Relaxed point defects in In7AlAs8 (F-43m)

Each is one defect in a periodic cell, named by the atoms that it adds and removes. Nearby atoms may have rearranged, and its site needn't be the most stable one. Unless it was free, the lattice is the bulk crystal's, which may come from another functional.

One As vacancy (Al4As31In28, charge -3), relaxed in r2SCAN+rVV10:
63
Lattice="0 12.0546 0 -12.0546 0 0 0 0 12.0546" pbc="T T T"
Al -0.011 5.98 0.04
Al -6.076 12.047 0.04
In -3.015 2.964 0.057
In -9.095 9.042 0.056
As -1.398 1.307 1.285
As -10.751 10.661 1.28
As -1.445 7.487 1.411
As -4.572 10.611 1.412
As -7.521 1.448 1.469
As -10.61 4.537 1.47
As -4.501 4.554 1.548
As -7.507 7.557 1.549
In -2.994 0.048 2.936
In -0.059 2.907 2.938
In -12.007 9.064 2.934
In -9.155 12.003 2.934
In -6.038 3.019 3.011
In -9.039 6.017 3.011
In -2.968 6.098 3.028
In -5.966 9.094 3.029
As -4.508 1.519 4.525
As -1.467 4.544 4.513
As -10.538 7.551 4.524
As -7.519 10.595 4.513
As -1.443 10.612 4.547
As -10.652 1.407 4.58
As -7.46 4.597 4.602
As -4.549 7.513 4.646
In -9.058 2.997 5.987
In -2.986 3.05 6.018
In -9.011 9.075 6.018
In -5.976 0.012 6.09
In -12.044 6.083 6.09
Al -6.007 6.052 6.051
In -2.96 9.097 6.105
Al -0.03 12.028 6.052
As -1.477 1.456 7.458
As -4.562 4.612 7.488
As -7.446 7.499 7.486
As -10.607 10.579 7.46
As -7.557 1.514 7.553
As -10.541 4.5 7.551
As -1.413 7.659 7.682
As -4.396 10.645 7.682
In -6.044 3.053 9.046
In -9.005 6.017 9.044
In -9.121 0.028 9.074
In -12.026 2.937 9.073
In -2.986 6.071 9.072
In -5.987 9.073 9.07
In -2.831 0.091 9.358
In -11.972 9.227 9.362
As -7.543 4.519 10.604
As -1.454 4.548 10.617
As -4.427 7.632 10.611
As -7.509 10.603 10.62
As -10.764 1.292 10.683
As -4.69 1.49 10.66
As -10.569 7.366 10.66
In -0.704 11.358 11.091
In -2.729 9.328 11.88
In -9.13 2.929 12.006
In -5.977 6.083 12.052

One As vacancy (Al4As31In28, charge +1), relaxed in r2SCAN+rVV10:
63
Lattice="0 12.0546 0 -12.0546 0 0 0 0 12.0546" pbc="T T T"
In -9.093 2.966 0.016
In -3 3.011 0.018
In -6.072 5.986 0.011
In -9.046 9.058 0.018
In -3.27 8.788 0.26
As -7.461 1.445 1.435
As -1.437 1.401 1.354
As -10.613 4.597 1.436
As -10.657 10.62 1.355
As -4.511 4.529 1.516
As -7.53 7.547 1.518
As -1.401 7.467 1.479
As -4.591 10.657 1.479
In -9.091 0.023 2.95
In -2.944 0.045 2.998
In -12.036 2.967 2.95
In -6.029 3.018 3.016
In -9.041 6.029 3.016
In -12.012 9.115 2.999
In -3.012 6.021 3.057
In -6.037 9.045 3.058
As -4.509 1.498 4.513
As -1.483 4.495 4.527
As -10.559 7.55 4.513
As -7.564 10.575 4.526
As -10.614 1.445 4.578
As -7.46 4.598 4.575
As -4.579 7.478 4.611
As -1.434 10.625 4.583
Al -12.051 0.009 6.028
In -9.03 3.03 5.997
In -3.024 3.005 6.047
Al -6.029 6.03 6.038
In -9.053 9.036 6.047
In -3.001 9.059 6.023
In -5.989 0.004 6.054
In -0.002 6.071 6.055
As -7.512 1.531 7.523
As -1.405 1.453 7.487
As -10.529 4.548 7.524
As -4.564 4.604 7.477
As -7.456 7.495 7.478
As -10.607 10.654 7.486
As -1.482 7.639 7.614
As -4.421 10.578 7.614
In -9.034 0.055 9.042
In -12.003 3.024 9.043
In -5.983 3.014 9.034
In -2.965 6.02 9.033
In -9.046 6.076 9.035
In -6.038 9.094 9.033
In -0.017 9.227 9.163
In -2.831 12.04 9.165
As -7.575 4.484 10.546
As -4.563 7.495 10.507
As -10.626 1.431 10.582
As -4.543 1.415 10.634
As -1.438 4.57 10.605
As -10.644 7.516 10.635
As -7.488 10.621 10.605
In -0.313 11.745 11.604
Al -0.014 6.015 12.033
Al -6.043 12.044 12.033

One As vacancy (Al4As31In28, charge -1), loosely relaxed in r2SCAN+rVV10:
63
Lattice="0 12.0546 0 -12.0546 0 0 0 0 12.0546" pbc="T T T"
In -3.01 2.99 0
Al -0.032 6.039 0.012
In -9.069 9.049 0
In -2.731 9.325 0.049
Al -6.018 12.028 0.01
As -1.485 1.362 1.362
As -7.472 1.455 1.414
As -10.601 4.585 1.412
As -10.697 10.573 1.364
As -4.524 4.516 1.506
As -1.448 7.441 1.484
As -7.542 7.536 1.506
As -4.615 10.612 1.482
In -9.108 0.007 2.904
In -12.05 2.951 2.904
In -3.044 0.033 2.999
In -6.046 3.016 3.013
In -9.042 6.014 3.011
In -3.015 6.028 3.028
In -12.027 9.013 3.001
In -6.031 9.048 3.027
As -10.61 1.449 4.542
As -1.48 4.497 4.501
As -7.563 10.579 4.501
As -1.444 10.615 4.547
As -4.533 1.53 4.559
As -7.468 4.592 4.598
As -10.529 7.525 4.559
As -4.597 7.464 4.603
Al -12.05 0.009 5.979
In -9.043 3.015 6.018
In -3.003 3.049 6.048
In -9.01 9.054 6.048
In -3.007 9.054 6.006
In -6.027 0.008 6.071
In -12.051 6.031 6.07
Al -6.027 6.034 6.059
As -1.384 1.483 7.431
As -10.576 10.674 7.431
As -4.556 4.623 7.509
As -7.435 7.503 7.511
As -7.553 1.514 7.577
As -10.546 4.504 7.577
As -1.483 7.629 7.597
As -4.43 10.577 7.598
In -5.973 3.001 9.048
In -9.06 6.084 9.047
In -9.111 0.06 9.118
In -11.997 2.946 9.12
In -3 6.09 9.092
In -5.968 9.06 9.094
In -0.092 9.358 9.094
In -2.698 11.967 9.095
As -4.497 1.348 10.59
As -7.535 4.524 10.559
As -1.442 4.577 10.607
As -10.711 7.56 10.591
As -7.482 10.617 10.608
As -10.778 1.279 10.739
As -4.374 7.684 10.656
In -0.648 11.41 11.67
In -9.11 2.946 12.001
In -5.971 6.087 12.031

One As vacancy (Al4As31In28, charge -2, atomic moments summing to 0.5 μB), relaxed in r2SCAN+rVV10:
63
Lattice="0 12.0546 0 -12.0546 0 0 0 0 12.0546" pbc="T T T"
In -3.007 2.984 0.04
Al -0.021 6.001 0.034
In -9.074 9.051 0.041
Al -6.058 12.039 0.034
As -1.431 1.31 1.293
As -10.748 10.628 1.291
As -7.503 1.455 1.449
As -10.604 4.555 1.448
As -1.45 7.463 1.447
As -4.597 10.608 1.446
As -4.51 4.54 1.537
As -7.518 7.549 1.538
In -0.029 2.914 2.912
In -9.146 12.031 2.911
In -3.012 0.039 2.953
In -6.042 3.019 3.015
In -9.041 6.017 3.014
In -2.987 6.067 3.037
In -12.019 9.048 2.954
In -5.993 9.073 3.038
As -4.515 1.519 4.533
As -1.471 4.511 4.505
As -10.539 7.544 4.533
As -7.549 10.59 4.504
As -1.442 10.616 4.545
As -10.637 1.422 4.565
As -7.463 4.597 4.603
As -4.563 7.496 4.637
In -9.051 3.005 6
In -2.998 3.046 6.03
In -9.012 9.061 6.03
Al -0.017 12.04 6.023
In -5.996 0.006 6.075
Al -6.013 6.045 6.056
In -12.051 6.061 6.075
In -2.973 9.085 6.068
As -1.433 1.47 7.448
As -10.588 10.624 7.449
As -4.556 4.618 7.498
As -7.44 7.503 7.497
As -7.55 1.514 7.557
As -10.543 4.507 7.558
As -1.438 7.652 7.653
As -4.405 10.62 7.654
In -6.016 3.035 9.044
In -9.023 6.043 9.044
In -9.111 0.05 9.092
In -12.008 2.947 9.092
In -2.991 6.081 9.082
In -5.978 9.068 9.082
In -2.788 0.045 9.249
In -12.013 9.269 9.249
As -4.619 1.447 10.647
As -7.541 4.517 10.588
As -1.446 4.564 10.613
As -10.611 7.439 10.646
As -4.411 7.648 10.632
As -7.495 10.612 10.613
As -10.768 1.29 10.703
In -0.699 11.36 11.308
In -9.125 2.934 12.002
In -5.978 6.081 12.046
In -2.746 9.313 11.986

One Al vacancy (Al3As32In28, charge -3), loosely relaxed in r2SCAN+rVV10:
63
Lattice="0 12.0546 0 -12.0546 0 0 0 0 12.0546" pbc="T T T"
In -6.03 6.026 0.003
Al -0.012 6.022 0.01
In -3.027 9.023 0.004
Al -6.029 12.04 0.01
As -7.473 1.442 1.429
As -10.61 4.576 1.427
As -1.511 1.502 1.508
As -4.513 4.519 1.524
As -7.535 7.542 1.524
As -1.464 7.451 1.463
As -10.553 10.544 1.508
As -4.598 10.588 1.462
In -9.032 0.005 3.017
In -12.046 3.019 3.018
In -6.107 3.054 3.046
In -8.998 5.943 3.042
In -0.004 9.024 3.023
In -3.027 12.047 3.025
In -3.103 6.117 3.105
In -5.934 8.95 3.104
As -4.523 1.524 4.523
As -1.524 4.515 4.513
As -10.527 7.527 4.52
As -7.535 10.528 4.513
As -10.62 1.43 4.593
As -7.348 4.705 4.634
As -1.462 10.589 4.595
As -4.782 7.271 4.784
In -8.971 3.083 5.9
In -3.101 8.952 5.932
In -0.003 6.024 6.026
Al -0.01 12.039 6.027
In -6.029 12.051 6.029
In -3.046 3.053 6.109
In -8.996 9.001 6.105
As -4.637 4.704 7.346
As -7.346 7.411 7.347
As -1.428 1.441 7.473
As -7.518 1.558 7.519
As -10.498 4.535 7.518
As -1.523 7.541 7.534
As -4.511 10.53 7.534
As -10.608 10.62 7.47
In -9.013 0.023 9.01
In -3.018 0.006 9.033
In -12.028 3.039 9.013
In -5.9 3.084 8.973
In -3.046 5.946 8.995
In -8.972 6.153 8.971
In -12.045 9.035 9.031
In -6.107 9.006 8.993
As -10.544 1.506 10.542
As -7.52 4.535 10.498
As -4.525 7.529 10.526
As -4.593 1.432 10.622
As -1.431 4.579 10.607
As -10.622 7.46 10.622
As -1.511 10.541 10.551
As -7.472 10.622 10.606
In -9.014 3.035 12.026
In -3.019 3.022 12.046
In -9.032 9.037 12.045
In 0 0.001 12.05

One In vacancy (Al4As32In27, charge -3), relaxed in r2SCAN+rVV10:
63
Lattice="0 12.0546 0 -12.0546 0 0 0 0 12.0546" pbc="T T T"
Al -0.006 6.023 0.009
Al -6.03 12.047 0.009
In -2.926 2.935 0.08
In -9.118 9.127 0.08
As -1.254 1.33 1.259
As -10.723 10.798 1.26
As -7.488 1.444 1.441
As -10.609 4.564 1.44
As -1.42 7.529 1.424
As -4.524 10.634 1.423
As -4.501 4.522 1.5
As -7.531 7.553 1.5
In -2.893 0.128 2.897
In -0.075 2.935 2.929
In -11.925 9.159 2.898
In -9.117 11.978 2.929
In -6.028 3.007 2.999
In -9.046 6.025 2.999
In -2.982 6.071 2.986
In -5.981 9.071 2.985
As -4.504 1.493 4.509
As -1.496 4.521 4.504
As -10.559 7.549 4.509
As -7.532 10.557 4.504
As -1.419 10.633 4.528
As -10.625 1.427 4.566
As -7.478 4.575 4.588
As -4.587 7.466 4.591
In -6.036 0.012 6.039
In -9.063 2.99 6.025
In -2.993 3.006 6.033
In -12.04 6.016 6.039
Al -6.035 6.018 6.04
In -9.046 9.06 6.034
In -2.982 9.071 5.985
Al -0.006 12.048 6.034
As -1.436 1.442 7.495
As -4.583 4.574 7.483
As -7.478 7.47 7.482
As -1.496 7.551 7.535
As -10.611 10.617 7.494
As -4.502 10.557 7.535
As -7.578 1.477 7.582
As -10.575 4.475 7.582
In -6.021 2.99 9.066
In -9.063 6.032 9.066
In -2.994 6.025 9.05
In -6.028 9.059 9.05
In -0.077 9.126 9.121
In -2.927 11.976 9.121
In -9.178 0.082 9.182
In -11.97 2.875 9.183
As -4.562 1.427 10.629
As -7.577 4.476 10.578
As -1.437 4.563 10.614
As -10.626 7.491 10.629
As -4.505 7.548 10.565
As -7.49 10.616 10.614
As -1.256 10.797 10.726
As -10.869 1.183 10.875
In -2.893 9.16 11.929
In -9.177 2.876 11.974
In -6.036 6.017 12.045

One interstitial As atom (Al4As33In28, charge +1), relaxed in r2SCAN+rVV10:
65
Lattice="0 12.0546 0 -12.0546 0 0 0 0 12.0546" pbc="T T T"
In -9.118 2.926 0.053
In -3.155 8.893 0.145
As -1.349 7.47 1.438
As -4.573 10.704 1.435
As -7.479 1.43 1.458
As -1.483 1.53 1.482
As -4.519 4.463 1.499
As -10.616 4.568 1.455
As -7.591 7.528 1.502
As -10.52 10.564 1.484
As -5.298 6.758 2.375
In -9.072 0.037 3.025
In -2.985 0.057 3.009
In -12.009 2.977 3.022
In -6.047 2.991 3.03
In -9.064 6.001 3.034
In -11.997 9.062 3.007
In -6.09 9.336 3.047
In -2.719 5.958 3.055
As -4.547 1.477 4.537
As -10.576 7.502 4.539
As -1.404 10.646 4.531
As -10.62 1.428 4.622
As -1.462 4.384 4.632
As -7.471 4.577 4.58
As -7.662 10.585 4.633
As -4.611 7.438 4.688
In -9.032 3.017 6.004
In -2.941 9.111 5.998
Al -0.007 12.039 6.05
In -3.069 2.936 6.104
Al -6.068 5.979 6.086
In -0.001 6.002 6.064
In -9.109 8.975 6.102
In -6.045 12.052 6.062
As -1.456 1.394 7.512
As -7.556 1.503 7.533
As -10.547 4.493 7.534
As -4.59 4.564 7.5
As -7.484 7.455 7.502
As -1.507 7.551 7.517
As -4.499 10.545 7.517
As -10.65 10.59 7.51
In -12.052 2.985 9.033
In -6.017 2.972 9.024
In -9.078 6.029 9.028
In -3.001 6.029 9.011
In -6.023 9.051 9.009
In -9.065 12.051 9.032
In -0.038 9.042 9.091
In -3.006 12.008 9.093
As -7.671 4.374 10.484
As -4.561 7.491 10.511
As -10.608 1.44 10.564
As -4.565 1.458 10.612
As -1.394 4.625 10.564
As -10.592 7.483 10.614
As -1.625 10.422 10.642
As -7.425 10.656 10.566
In -6.138 5.912 11.825
Al -6.027 0.046 12.039
In -2.928 3.02 11.965
Al -12.005 6.02 12.04
In -9.029 9.122 11.965
In -0.073 11.974 12.039

One interstitial As atom (Al4As33In28, charge -1), loosely relaxed in r2SCAN+rVV10:
65
Lattice="0 12.0546 0 -12.0546 0 0 0 0 12.0546" pbc="T T T"
In -12.042 0.019 0.022
In -3.014 2.993 0.029
In -6.009 6.044 0.002
In -9.046 9.056 0.01
In -2.977 9.05 0.025
In -8.997 3.032 0.077
As -7.399 1.358 1.384
As -10.677 4.616 1.378
As -1.419 7.47 1.447
As -4.522 10.622 1.444
As -1.484 1.511 1.548
As -4.489 4.566 1.524
As -7.474 7.604 1.501
As -10.525 10.574 1.531
In -9.133 6.209 2.905
In -9.026 0.07 3.037
In -11.974 3.007 3.046
In -5.97 2.993 2.964
In -12.026 9.038 3.01
In -5.976 9.108 3.029
In -2.981 6.062 3.057
In -2.943 12.005 3.055
As -8.409 3.917 3.639
As -4.462 1.464 4.504
As -1.481 4.516 4.534
As -7.508 10.59 4.53
As -4.534 7.549 4.6
As -10.538 7.591 4.581
As -1.421 10.539 4.602
As -10.68 1.346 4.669
As -6.573 4.075 5.46
In -3.022 3.03 6.049
In -12.051 6.037 6.038
In -6.007 0.04 6.055
In -9.079 3 6.071
In -9.014 9.121 6.065
In -2.995 9.067 6.074
Al -0.038 11.974 6.055
Al -5.871 6.192 6.161
As -1.429 1.435 7.47
As -7.459 7.537 7.5
As -10.604 10.622 7.527
As -7.565 1.458 7.599
As -10.526 4.562 7.559
As -4.459 4.623 7.59
As -1.49 7.541 7.569
As -4.495 10.585 7.567
In -12.007 2.977 9.03
In -5.995 3.013 9.024
In -2.981 0.038 9.077
In -2.915 6.015 9.144
In -8.991 6.054 9.067
In -12.013 9.032 9.065
In -5.992 9.049 9.051
In -9.012 12.014 9.118
As -4.585 1.431 10.637
As -10.506 1.513 10.594
As -7.505 4.516 10.565
As -1.407 4.516 10.63
As -10.602 7.458 10.641
As -4.477 7.545 10.571
As -7.442 10.55 10.624
As -1.474 10.553 10.562
Al -0.044 6.009 12.022
Al -6.006 11.974 12.028

One interstitial As atom (Al4As33In28, charge -3), relaxed in r2SCAN+rVV10:
65
Lattice="0 12.0546 0 -12.0546 0 0 0 0 12.0546" pbc="T T T"
In -0.025 0.004 0.022
In -6.032 6.004 0.02
Al -0.101 5.939 0.088
Al -5.893 0.147 0.237
As -7.505 1.486 1.513
As -1.527 1.52 1.525
As -4.513 4.502 1.524
As -10.605 4.567 1.455
As -1.461 7.49 1.458
As -7.563 7.565 1.459
As -10.521 10.523 1.459
As -4.547 10.586 1.51
In -12.034 3.028 2.998
In -6.052 2.997 3.025
In -2.995 6.046 2.988
In -9.041 6.063 3.014
In -12.017 9.048 3.024
In -6.053 9.017 3.036
In -9.067 12.027 3.04
In -3.024 12.026 3.024
As -4.53 1.492 4.528
As -7.504 4.512 4.534
As -1.528 4.5 4.505
As -4.556 7.423 4.55
As -1.511 10.582 4.544
As -10.659 1.464 4.562
As -10.529 7.55 4.589
As -7.58 10.5 4.575
Al -0.237 0.133 5.898
Al -5.886 5.783 5.872
In -9.065 2.987 6.05
In -3.024 2.994 6.049
In -0.026 6.003 6.022
In -3.041 9.014 6.048
In -6.042 12.036 6.041
In -9.034 9.02 6.248
As -7.184 7.202 7.189
As -10.866 10.872 7.2
As -1.511 1.485 7.502
As -4.544 4.511 7.49
As -7.578 1.451 7.577
As -10.52 4.567 7.556
As -1.466 7.56 7.557
As -4.573 10.502 7.578
As -8.915 9.144 8.927
In -12.017 3.007 9.037
In -3.03 6.061 9.029
In -8.978 6.251 8.974
In -6.245 9.031 9.04
In -11.843 9.094 8.985
In -9.041 11.828 9.042
In -6.052 2.989 9.062
In -3.04 12.031 9.067
As -10.528 1.433 10.525
As -7.563 4.564 10.516
As -4.593 7.55 10.528
As -1.465 10.522 10.521
As -1.464 4.569 10.594
As -4.558 1.473 10.657
As -10.765 7.317 10.762
As -7.193 10.889 10.866
In -8.98 9.104 11.827
In -9.04 3.004 12.016
In -2.997 3.034 12.034
In -3.03 9.048 12.017

One interstitial As atom (Al4As33In28, charge -2, atomic moments summing to 0.5 μB), loosely relaxed in r2SCAN+rVV10:
65
Lattice="0 12.0546 0 -12.0546 0 0 0 0 12.0546" pbc="T T T"
In -6.033 5.998 0.027
In -0.007 12.048 0.007
Al -0.113 5.984 0.081
Al -5.98 0.175 0.236
As -10.635 4.585 1.449
As -7.544 1.52 1.536
As -1.511 1.51 1.51
As -4.512 4.497 1.523
As -7.554 7.549 1.476
As -1.481 7.51 1.471
As -10.523 10.515 1.467
As -4.58 10.617 1.487
In -12.037 3.016 3.004
In -6.048 3.004 3.033
In -3.001 6.037 2.995
In -9.058 6.055 3.008
In -6.042 9.025 3.024
In -12.03 9.054 3.03
In -9.087 12.033 3.045
In -3.014 12.032 3.008
As -4.516 1.495 4.519
As -7.52 4.518 4.532
As -1.523 4.501 4.507
As -10.675 1.444 4.59
As -4.567 7.431 4.551
As -10.54 7.546 4.579
As -7.558 10.525 4.551
As -1.5 10.599 4.562
Al -5.909 5.795 5.852
Al -0.225 0.118 5.974
In -9.077 2.989 6.043
In -3.03 3.009 6.045
In -0.025 6.002 6.025
In -3.034 9.015 6.035
In -6.031 12.052 6.03
In -9.015 9.031 6.165
As -7.21 7.217 7.202
As -10.82 10.812 7.275
As -1.529 1.5 7.522
As -4.566 4.535 7.482
As -1.482 7.548 7.547
As -7.557 1.477 7.553
As -10.536 4.551 7.556
As -4.548 10.525 7.554
As -8.749 9.056 8.856
In -3.027 6.05 9.029
In -8.971 6.173 8.976
In -6.129 9.035 9.041
In -11.889 9.058 8.998
In -8.995 11.866 9.016
In -12.029 3.01 9.057
In -6.042 2.995 9.062
In -3.045 12.039 9.082
As -10.518 1.433 10.513
As -7.556 4.549 10.532
As -4.571 7.532 10.548
As -1.475 10.521 10.523
As -1.467 4.578 10.604
As -4.587 1.46 10.666
As -10.735 7.338 10.729
As -7.247 10.855 10.841
In -8.977 9.071 11.876
In -9.073 3.021 12.022
In -3.001 3.02 12.036
In -3.039 9.066 12.031

One interstitial In atom (Al4As32In29, charge +3), relaxed in r2SCAN+rVV10:
65
Lattice="0 12.0546 0 -12.0546 0 0 0 0 12.0546" pbc="T T T"
As -7.514 1.399 1.411
As -10.59 4.599 1.4
As -1.423 7.488 1.395
As -4.617 10.568 1.415
As -1.49 1.466 1.479
As -4.567 4.532 1.462
As -7.549 7.535 1.504
As -10.555 10.537 1.501
In -11.874 2.999 3.005
In -6.219 2.996 3.003
In -3.033 3.005 2.989
In -9.035 6.004 2.989
In -3.032 6.204 2.989
In -6.023 9.018 3.006
In -0.017 9.036 2.988
In -3.017 11.858 3.011
In -9.066 12.052 3.006
As -4.557 1.461 4.546
As -1.498 4.53 4.525
As -10.537 7.537 4.465
As -7.56 10.519 4.48
As -10.612 1.388 4.616
As -7.512 4.588 4.602
As -4.636 7.461 4.611
As -1.429 10.557 4.606
In -9.06 2.992 6.008
Al -6.061 6.009 6.04
In -9.05 9.024 6.031
In -3.035 9.014 6.005
Al -0.009 12.013 6.04
In -11.958 6.128 6.091
In -6.153 11.935 6.113
In -3.018 3.002 6.194
As -1.429 1.399 7.489
As -7.555 1.516 7.537
As -10.55 4.499 7.519
As -4.62 4.591 7.491
As -7.486 7.461 7.464
As -1.528 7.532 7.525
As -4.515 10.523 7.526
As -10.609 10.591 7.465
In -6.019 2.991 9.038
In -0.013 3.008 9.013
In -9.057 6.035 9.026
In -3.011 6.004 9.019
In -12.042 9.026 9.027
In -6.055 9.027 9.026
In -9.046 12.021 9.032
In -3.035 12.053 9.028
As -10.534 1.534 10.515
As -7.549 4.496 10.514
As -4.488 7.543 10.514
As -1.529 10.533 10.512
As -4.632 1.386 10.593
As -1.418 4.597 10.569
As -10.622 7.457 10.602
As -7.483 10.59 10.597
In -3.022 2.999 11.852
In -6.131 6.137 11.914
In -11.956 11.961 11.917
In -9.034 3.013 12.049
Al -12.052 6.022 12.031
In -9.056 9.032 12.025
In -3.011 9.047 12.045
Al -6.058 12.017 12.049

In in place of one As atom (Al4As31In29, charge -2), loosely relaxed in r2SCAN+rVV10:
64
Lattice="0 12.0546 0 -12.0546 0 0 0 0 12.0546" pbc="T T T"
In -3.017 9.037 0.006
In -6.042 6.013 0.062
As -7.474 1.394 1.385
As -10.659 4.58 1.386
As -1.527 1.503 1.477
As -4.514 4.457 1.499
As -7.598 7.538 1.502
As -1.465 7.461 1.453
As -10.549 10.527 1.478
As -4.593 10.588 1.453
In -9.054 0.003 2.992
In -12.052 3 2.99
In -6.088 2.95 3.013
In -9.104 5.964 3.016
In -3.053 6.011 3.017
In -6.043 9.001 3.018
In -0.027 9.055 3.001
In -2.998 12.026 3.001
As -4.491 1.461 4.497
As -1.492 4.53 4.518
As -10.593 7.562 4.498
As -7.524 10.562 4.518
As -10.653 1.402 4.571
In -7.343 4.708 4.593
As -4.546 7.508 4.619
As -1.411 10.643 4.573
In -9.016 3.037 5.878
Al -12.053 0 6.027
In -3.025 3.019 6.006
In -9.035 9.03 6.007
In -2.971 9.084 5.979
In -6.01 0.015 6.051
In -12.04 6.043 6.051
Al -5.939 6.115 6.173
As -7.557 1.523 7.512
As -1.434 1.46 7.46
As -10.53 4.496 7.511
As -4.503 4.6 7.543
As -7.454 7.551 7.543
As -1.51 7.559 7.541
As -4.495 10.544 7.541
As -10.594 10.62 7.461
In -9.008 0.007 9.017
In -3.001 0.027 9.032
In -12.046 3.044 9.016
In -6.022 3.007 9.019
In -9.047 6.032 9.019
In -12.027 9.053 9.033
In -2.971 6.043 9.089
In -6.01 9.082 9.089
As -10.552 1.5 10.519
As -7.527 4.527 10.542
As -1.507 10.548 10.544
As -4.594 1.43 10.61
As -1.418 4.583 10.602
As -10.624 7.46 10.61
As -4.537 7.516 10.582
As -7.47 10.634 10.603
In -12.046 0.007 12.046
In -9.044 3.009 12.042
In -3.01 3.036 12.002
Al -0.026 6.025 12.047
In -9.017 9.043 12.004
Al -6.028 12.026 12.047

In in place of one As atom (Al4As31In29, charge -1, atomic moments summing to 0.6 μB), relaxed in r2SCAN+rVV10:
64
Lattice="0 12.0546 0 -12.0546 0 0 0 0 12.0546" pbc="T T T"
In -6.015 6.038 0.007
In -3 9.052 0.032
In -0.004 12.049 0.01
As -7.52 1.381 1.369
As -10.672 4.532 1.367
As -1.53 1.505 1.496
As -4.492 4.511 1.478
As -1.449 7.459 1.461
As -7.543 7.56 1.478
As -10.549 10.523 1.497
As -4.595 10.604 1.461
In -6.113 3 2.866
In -9.056 5.94 2.866
In -9.066 -0.001 3.016
In -3.04 0.012 3.017
In 0 2.988 3.016
In -3.035 6.031 3.036
In -12.042 9.015 3.017
In -6.023 9.018 3.036
As -4.569 1.55 4.496
As -1.49 4.53 4.522
As -10.504 7.486 4.496
As -7.523 10.563 4.522
As -10.662 1.392 4.592
As -4.534 7.52 4.626
As -1.421 10.633 4.556
In -7.371 4.683 4.659
In -9.053 3.001 5.941
In -6.025 0.027 6.049
In -3.029 3.038 6.017
In -12.027 6.029 6.049
In -9.016 9.024 6.017
In -2.963 9.092 5.996
Al -0.016 12.038 6.03
Al -5.914 6.139 6.178
As -10.604 10.597 7.45
As -7.561 1.512 7.54
As -1.456 1.45 7.451
As -10.542 4.494 7.539
As -1.489 7.559 7.531
As -4.495 10.565 7.531
As -4.505 4.608 7.552
As -7.446 7.548 7.553
In -3.007 0.028 9.045
In -6.022 3.013 9.027
In -0.016 3.025 9.018
In -9.041 6.032 9.027
In -12.026 9.047 9.045
In -9.029 12.035 9.018
In -2.958 6.054 9.082
In -6 9.095 9.082
As -10.581 1.472 10.507
As -7.526 4.528 10.548
As -1.507 10.547 10.549
As -4.599 1.434 10.618
As -1.426 4.581 10.607
As -10.62 7.455 10.618
As -4.502 7.551 10.568
As -7.473 10.627 10.608
In -9.064 2.987 11.994
In -3.004 3.021 12.009
Al -0.028 6.024 12.045
In -9.033 9.049 12.01
Al -6.029 12.026 12.045

One interstitial Al atom (Al9As64In56, charge +3), relaxed in r2SCAN+rVV10:
129
Lattice="-12.0546 0 12.0546 0 12.0546 12.0546 -12.0546 12.0546 0" pbc="T T T"
In -0.006 0.008 0.007
In -3.011 3.015 0.006
In -6.022 6.023 0.005
As -1.508 1.506 1.51
As -4.522 4.52 1.506
As -7.536 7.53 1.499
As -10.549 10.544 1.492
In -6.023 3.014 3.016
In -0.002 3.015 3.012
In -9.007 6.014 3.02
In -3.013 6.017 3.015
In -6.019 9.007 3.013
In -12.058 9.077 3.023
In -15.068 12.052 3.014
In -9.075 12.054 3.016
As -4.518 1.506 4.519
As -1.504 4.519 4.522
As -10.545 7.534 4.494
As -7.532 10.546 4.492
As -7.452 4.586 4.59
As -4.577 7.462 4.58
As -13.494 10.629 4.588
As -10.617 13.503 4.578
In -6.021 0.007 6.021
In -9 3.018 6.027
In -3.016 3.015 6.023
Al -6.028 6.042 6.026
In -0.004 6.022 6.023
In -9.042 9.046 6.043
In -3.011 9.004 6.025
In -15.058 9.078 6.025
Al -12.055 12.071 6.025
In -9.069 15.065 6.023
In -11.993 6.086 6.087
In -6.083 11.994 6.085
As -7.536 1.488 7.54
As -10.547 4.491 7.536
As -4.59 4.588 7.45
As -13.586 7.533 7.537
As -7.473 7.476 7.472
As -1.494 7.53 7.54
As -16.591 10.544 7.534
As -4.491 10.547 7.534
As -10.617 10.62 7.463
As -13.504 13.502 7.462
As -7.532 13.585 7.535
As -10.548 16.583 7.534
In -6.022 3.02 9.001
In -9.041 6.043 9.041
In -3.02 6.015 9.006
In -12.036 9.045 9.038
In -6.044 9.047 9.041
In -9.04 12.035 9.039
In -15.065 12.053 9.006
In -12.06 15.064 9.011
In -9.04 18.084 9.043
In -12.057 3.018 9.082
In -15.061 6.014 9.075
In -3.015 12.053 9.078
In -6.019 15.065 9.071
As -10.542 1.488 10.545
As -7.534 4.492 10.546
As -16.583 7.53 10.545
As -4.494 7.536 10.543
As -13.589 10.545 10.547
As -1.49 10.543 10.549
As -10.546 13.585 10.546
As -7.532 16.582 10.549
As -13.492 4.586 10.63
As -10.608 7.476 10.61
As -19.521 10.605 10.617
As -7.465 10.619 10.617
As -16.667 13.472 10.567
As -4.577 13.502 10.62
As -13.469 16.669 10.578
As -10.606 19.521 10.611
In -15.066 15.064 11.861
In -6.086 6.087 11.993
In -9.039 9.045 12.039
In -11.992 11.991 11.992
Al -18.092 12.058 12.045
In -9.08 3.02 12.058
Al -12.056 6.042 12.055
In -15.068 9.006 12.061
In -3.023 9.078 12.059
Al -6.029 12.071 12.054
In -9.011 15.065 12.062
Al -12.053 18.1 12.05
As -10.63 4.588 13.491
As -13.502 7.462 13.504
As -16.672 10.58 13.462
As -4.589 10.631 13.492
As -19.569 13.474 13.468
As -7.463 13.502 13.505
As -10.579 16.671 13.467
As -13.476 19.572 13.474
As -7.535 7.534 13.587
As -10.548 10.546 13.591
As -13.608 13.609 13.611
As -16.524 16.525 13.615
In -9.074 6.015 15.061
In -12.058 9.005 15.07
In -6.022 9.078 15.058
In -15.067 11.853 15.071
In -9.005 12.053 15.068
In -18.276 15.064 15.072
Al -15.062 15.063 15.063
In -11.857 15.064 15.068
In -15.068 18.275 15.07
As -16.524 13.612 16.524
As -13.613 16.525 16.523
As -10.542 7.53 16.586
As -7.532 10.542 16.591
As -13.461 10.576 16.676
As -10.566 13.471 16.671
As -19.558 16.67 16.669
As -16.662 19.572 16.663
Al -12.045 12.056 18.094
Al -18.087 18.1 18.087
In -21.095 21.091 18.097
In -15.07 15.064 18.276
As -10.614 10.607 19.523
As -19.528 19.522 19.531
As -13.468 13.472 19.57
As -16.668 16.671 19.557
In -24.093 21.09 21.097
In -18.093 21.09 21.098
In -21.093 24.081 21.098
In -21.094 21.09 24.099
